Relaxed structures: P63/mmc La(0001) on R-3 ScCl3(0001)

3 cells of La(0001) on 1 of ScCl3(0001), with [01-10] along [1-210]; the film is strained by −2.3% and −2.3% in the plane and +3.1% along its normal. The learned potential PET-MAD placed the film on the substrate, for up to three pairs of terminations. DFT then relaxed up to 6 Å on each side of the interface, with the rest of the substrate held and the rest of the film rigid, and the same atoms of each slab alone.

The interface (Cl24La12Sc8), relaxed in r2SCAN+rVV10:
44
Lattice="6.3481 0 0 -3.174 5.4976 0 0 0 44.8" pbc="T T F"
Cl 4.307 0.133 6.658
Cl 1.132 1.699 6.658
Cl 4.08 3.667 6.658
Sc 6.345 0.001 8.075
Sc 3.17 1.834 8.076
Cl 2.043 0.128 9.487
Cl 5.213 1.708 9.489
Cl 2.257 3.662 9.488
Cl 0.92 1.835 12.558
Cl -2.046 3.783 12.558
Cl 1.125 5.378 12.558
Sc 0 0 13.971
Sc 0 3.665 13.972
Cl -0.92 1.831 15.385
Cl 2.049 3.785 15.385
Cl -1.129 5.379 15.385
Cl 4.094 0.002 18.427
Cl 1.128 1.951 18.427
Cl 4.299 3.545 18.427
Sc 3.174 1.833 19.841
Sc 0 3.665 19.84
Cl -1.125 1.953 21.255
Cl 2.046 3.547 21.255
Cl -0.92 5.496 21.255
Cl 4.388 0.037 24.288
Cl 1.213 1.784 24.288
Cl -2.049 3.662 24.322
Sc 0.128 0.019 25.611
Sc 3.303 1.806 25.612
Cl 2.217 0.046 27.222
Cl -0.953 1.784 27.217
Cl 2.295 3.664 27.214
La 0.108 0.027 29.559
La 3.27 1.82 29.555
La 0.144 3.662 29.574
La -1.876 3.703 32.453
La 4.454 0.059 32.568
La 1.281 1.875 32.597
La 2.403 0.098 35.6
La -0.771 1.931 35.6
La 2.403 3.763 35.6
La 4.515 0.098 38.465
La 1.341 1.931 38.465
La -1.833 3.763 38.465

The strained slab of P63/mmc La(0001) alone (La12), relaxed in r2SCAN+rVV10:
12
Lattice="6.3481 0 0 -3.174 5.4976 0 0 0 22.4" pbc="T T F"
La 0.558 0.003 6.833
La 3.674 1.836 6.859
La 0.515 3.62 6.875
La 1.586 5.489 9.614
La 1.577 1.817 9.665
La -1.589 3.656 9.658
La 2.692 0.087 12.729
La -0.482 1.919 12.729
La 2.692 3.752 12.729
La 4.804 0.087 15.594
La 1.63 1.92 15.594
La -1.544 3.752 15.594
